Relaxed surfaces of Sr5Ta4O15 (P-3c1)

Miller indices refer to the conventional cell with roughly a = 5.7 Å, c = 23.1 Å. A slab's termination, or an adsorbate's site, needn't be the most stable one. Unless it was free, the lattice is the bulk crystal's, which may come from another functional.

A (0001) slab (30 O, 10 Sr and 8 Ta atoms), relaxed in r2SCAN:
48
Lattice="5.6613 0 0 -2.8307 4.9028 0 0 0 37.1615" pbc="T T F"
Sr 0 3.269 8.066
O 4.065 0.423 8.327
O 1.164 1.171 8.327
O 3.262 3.309 8.327
Ta 0 0 9.159
Sr 2.831 1.634 10.162
O -0.275 1.642 10.598
O 1.546 3.844 10.598
O -1.271 4.32 10.598
Ta 0 3.269 11.635
Sr 0 0 12.808
O 1.291 2.243 12.824
O -1.534 2.663 12.824
O 0.242 4.899 12.824
Ta 2.831 1.634 14.02
O 1.531 0.59 15.017
O 4.385 1.031 15.017
O 2.576 3.282 15.017
Sr 0 3.269 15.359
Ta 0 0 16.455
O 0.368 1.626 17.286
O -1.607 3.771 17.286
O 1.239 4.409 17.286
Sr 2.831 1.634 17.933
Sr 0 3.269 19.229
O 1.592 0.494 19.875
O 4.437 1.131 19.875
O 2.463 3.277 19.875
Ta 0 0 20.707
Sr 2.831 1.634 21.803
O 0.255 1.621 22.144
O -1.555 3.872 22.144
O 1.3 4.313 22.144
Ta 0 3.269 23.142
O 2.588 0.003 24.338
O 4.364 2.24 24.338
O 1.54 2.66 24.338
Sr 0 0 24.354
Ta 2.831 1.634 25.526
O 4.102 0.583 26.563
O 1.284 1.059 26.563
O 3.106 3.261 26.563
Sr 0 3.269 26.999
Ta 0 0 28.003
O -0.431 1.594 28.834
O 1.666 3.732 28.834
O -1.235 4.48 28.834
Sr 2.831 1.634 29.095
